Relaxed structures: I-42d CuGaS2(110) on I-42d ZnGeP2(110)

1 cell of CuGaS2(110) on 1 of ZnGeP2(110), with [1-11] along [1-11]; the film is strained by +2.4% and +2.1% in the plane and −1.6% along its normal. The learned potential PET-MAD placed the film on the substrate, for up to three pairs of terminations. DFT then relaxed up to 6 Å on each side of the interface, with the rest of the substrate held and the rest of the film rigid, and the same atoms of each slab alone.

The interface (12 Cu, 12 Ga, 12 Ge, 24 P, 24 S and 12 Zn atoms), relaxed in r2SCAN+rVV10:
96
Lattice="6.5786 0 0 -2.093 6.2368 0 0 0 57.6" pbc="T T F"
P 3.183 2.4 6.835
P -1.108 5.587 7.073
Zn 5.2 3.268 7.54
Ge 3.02 0.316 7.559
Zn 2.287 3.079 8.971
Ge 6.547 0.007 9.062
P 0.045 2.339 9.122
P 2.269 5.442 9.064
P 3.331 2.358 11.006
Ge -1.044 3.129 11.019
P -1.039 5.459 10.996
Zn 1.181 6.234 11.026
Zn 0 0 12.932
P 0.047 2.352 12.916
Ge 2.243 3.118 12.932
P 2.271 5.444 12.948
P 3.317 2.326 14.836
Ge 3.289 0 14.852
Zn -1.046 3.118 14.852
P -1 5.47 14.868
Ge 0 0 16.773
P 0.028 2.326 16.789
Zn 2.243 3.118 16.773
P 2.29 5.47 16.757
Zn 3.289 0 18.693
P 3.336 2.352 18.71
Ge -1.046 3.118 18.693
P -1.018 5.444 18.677
Zn 0 0 20.614
P 0.047 2.352 20.598
Ge 2.243 3.118 20.614
P 2.271 5.444 20.63
Ge 3.289 0 22.535
P 3.317 2.326 22.519
Zn -1.046 3.118 22.535
P -1 5.47 22.551
P 2.292 5.463 24.43
P 0.022 2.325 24.472
Zn 2.238 3.11 24.458
Ge -2.092 6.236 24.456
P 3.33 2.34 26.402
Ge 5.533 3.106 26.391
P -1.01 5.437 26.358
Zn 1.199 6.228 26.354
Zn 6.532 0.037 28.23
Ge 2.171 3.152 28.25
P 2.253 5.457 28.3
P -0.025 2.384 28.352
Ga 3.224 0.039 30.146
Cu 5.434 3.163 30.118
S 3.224 2.389 30.177
S -1.071 5.503 30.239
S -0.075 2.409 32.037
Cu 2.11 3.213 32.009
Ga 6.437 0.097 32.052
S 2.179 5.535 32.061
Cu 3.142 0.106 33.888
S 3.22 2.418 33.872
Ga 5.398 3.209 33.885
S -1.117 5.526 33.89
Cu 6.433 0.1 35.728
S -0.066 2.417 35.734
Ga 2.114 3.207 35.73
S 2.168 5.525 35.724
Ga 3.16 0.09 37.576
S 3.216 2.407 37.581
Cu 5.389 3.22 37.572
S -1.113 5.536 37.571
Ga 6.45 0.089 39.423
S -0.075 2.406 39.417
Cu 2.097 3.219 39.421
S 2.177 5.535 39.427
Cu 3.146 0.102 41.265
S 3.222 2.418 41.264
Ga 5.403 3.208 41.269
S -1.12 5.526 41.274
Cu 6.433 0.1 43.114
S -0.066 2.417 43.12
Ga 2.114 3.207 43.116
S 2.168 5.525 43.109
Ga 3.16 0.09 44.962
S 3.216 2.407 44.967
Cu 5.389 3.22 44.958
S -1.113 5.536 44.956
Ga 6.469 0.098 46.814
S -0.087 2.412 46.792
Cu 2.083 3.211 46.843
S 2.197 5.53 46.808
S -1.071 5.515 48.64
S 3.22 2.33 48.664
Ga 5.35 3.204 48.652
Cu 1.205 6.155 48.796
Cu 6.098 0.267 49.984
Ga 1.829 3.563 49.957
S -0.085 2.462 50.472
S 2.162 5.551 50.773

The strained slab of I-42d CuGaS2(110) alone (12 Cu, 12 Ga and 24 S atoms), relaxed in r2SCAN+rVV10:
48
Lattice="6.5786 0 0 -2.093 6.2368 0 0 0 34.56" pbc="T T F"
S 3.215 2.431 6.857
S -1.124 5.566 7.142
Cu 5.067 3.368 7.62
Ga 2.889 0.432 7.66
Cu 2.228 3.035 8.817
Ga 6.409 0.073 8.965
S -0.028 2.385 8.99
S 2.182 5.437 8.96
Cu 3.147 0.069 10.783
S 3.244 2.404 10.815
Ga 5.421 3.211 10.822
S -1.13 5.524 10.831
Cu 6.436 0.091 12.664
S -0.062 2.408 12.67
Ga 2.118 3.199 12.666
S 2.171 5.516 12.659
Ga 3.164 0.081 14.511
S 3.219 2.398 14.517
Cu 5.392 3.211 14.508
S -1.11 5.527 14.506
Ga 6.453 0.08 16.358
S -0.072 2.398 16.352
Cu 2.1 3.21 16.357
S 2.18 5.526 16.363
Cu 3.15 0.093 18.201
S 3.226 2.409 18.199
Ga 5.406 3.199 18.204
S -1.116 5.517 18.21
Cu 6.436 0.091 20.049
S 2.171 5.516 20.045
S -0.062 2.408 20.055
Ga 2.118 3.199 20.051
Ga 3.164 0.081 21.897
S 3.219 2.398 21.903
Cu 5.392 3.211 21.894
S -1.11 5.527 21.892
Ga 6.473 0.089 23.749
S -0.084 2.403 23.727
S 2.2 5.521 23.744
Cu 2.087 3.202 23.779
S 3.224 2.321 25.599
Ga 5.354 3.196 25.588
S -1.068 5.506 25.576
Cu 1.208 6.146 25.732
Cu 6.102 0.258 26.92
Ga 1.833 3.554 26.893
S -0.082 2.453 27.408
S 2.165 5.542 27.708
